Relaxed structures from a DFT study of these cases:
- solid Zr(C11H19NSi)Cl2 (C11H19NSi has SMILES CC(C)(C)[N-][Si](C)(C)c1ccc[cH-]1); molecular crystal, 2 formula units per primitive cell, hypothetical packing copied from the Ti analogue, an ordered model of a disordered crystal
- gaseous Zr(C11H19NSi)Cl2 (C11H19NSi has SMILES CC(C)(C)[N-][Si](C)(C)c1ccc[cH-]1); 2 formula units per primitive cell, hypothetical packing copied from the Ti analogue, an ordered model of a disordered crystal

They can include metastable forms, forms that only their symmetry keeps from distorting, and reference structures, such as a clean host or a free molecule. Many lattices were held, and may come from another functional.

The crystal (Zr(C11H19NSi)Cl2), relaxed in rev-vdW-DF2 with the lattice free:
{"group": "P-1", "cell": {"a": 8.316, "b": 8.413, "c": 12.854, "alpha": 73.97, "beta": 89.17, "gamma": 62.84}, "sites": [["C", "2i", 0.063, 0.1606, 0.6505], ["C", "2i", 0.0719, 0.1886, 0.2331], ["C", "2i", 0.1402, 0.6957, 0.3789], ["C", "2i", 0.166, 0.5051, 0.3743], ["C", "2i", 0.2073, 0.6751, 0.495], ["C", "2i", 0.3364, 0.9344, 0.0587], ["C", "2i", 0.3787, 0.32, 0.9106], ["C", "2i", 0.4047, 0.2538, 0.8183], ["C", "2i", 0.4177, 0.9048, 0.1645], ["C", "2i", 0.4232, 0.9431, 0.3964], ["C", "2i", 0.4604, 0.7967, 0.0131], ["Cl", "2i", 0.1246, 0.6516, 0.0681], ["Cl", "2i", 0.4187, 0.6905, 0.7431], ["H", "2i", 0.0042, 0.7748, 0.6988], ["H", "2i", 0.0218, 0.8072, 0.8285], ["H", "2i", 0.0871, 0.4564, 0.4321], ["H", "2i", 0.0872, 0.0235, 0.6447], ["H", "2i", 0.1121, 0.2979, 0.1958], ["H", "2i", 0.1124, 0.1404, 0.7347], ["H", "2i", 0.1161, 0.5147, 0.2924], ["H", "2i", 0.1358, 0.6191, 0.5554], ["H", "2i", 0.1454, 0.2075, 0.5946], ["H", "2i", 0.1818, 0.8111, 0.5036], ["H", "2i", 0.1981, 0.0403, 0.0213], ["H", "2i", 0.258, 0.4393, 0.9214], ["H", "2i", 0.3086, 0.3196, 0.7436], ["H", "2i", 0.3101, 0.3974, 0.3959], ["H", "2i", 0.3456, 0.9741, 0.4648], ["H", "2i", 0.3548, 0.5789, 0.5163], ["H", "2i", 0.4368, 0.7828, 0.9336], ["H", "2i", 0.4574, 0.1965, 0.5717], ["H", "2i", 0.4726, 0.0472, 0.3681], ["N", "2i", 0.2463, 0.7585, 0.2995], ["Si", "2i", 0.2817, 0.9555, 0.2797], ["Zr", "2i", 0.3644, 0.637, 0.1807]]}

A free molecule (11 C, 2 Cl, 19 H, 1 N, 1 Si and 1 Zr atoms), relaxed in rev-vdW-DF2:
35
pbc="F F F"
H -2.551 -0.727 1.622
H -1.965 -2.267 0.913
H -3.521 -1.558 0.4
H -1.129 -2.33 -1.502
H -1.277 -0.875 -2.531
H -2.739 -1.724 -1.982
H -3.59 0.512 -1.021
H -2.084 1.319 -1.53
H -2.595 1.384 0.18
H 1.854 -1.992 -1.432
H 1.126 -1.301 -2.899
H 2.727 -0.744 -2.36
H -0.007 1.619 -2.866
H 1.63 2.17 -2.447
H 0.24 2.648 -1.435
H 2.04 2.03 3.606
H 3.007 -0.492 3.534
H 1.285 2.702 1.115
H 2.856 -1.368 0.997
Cl 0.144 -2.232 3.025
Cl -1.294 1.415 3.107
N -0.399 -0.197 0.015
C -2.486 -1.323 0.693
C -1.723 -1.421 -1.684
C -2.557 0.747 -0.717
C -1.775 -0.545 -0.424
C 1.731 -1.064 -2.011
C 0.673 1.824 -2.024
C 2.145 1.409 2.718
C 2.654 0.084 2.68
C 1.771 1.768 1.398
C 2.595 -0.365 1.336
C 2.037 0.669 0.518
Si 0.962 0.297 -0.974
Zr 0.212 -0.073 1.983
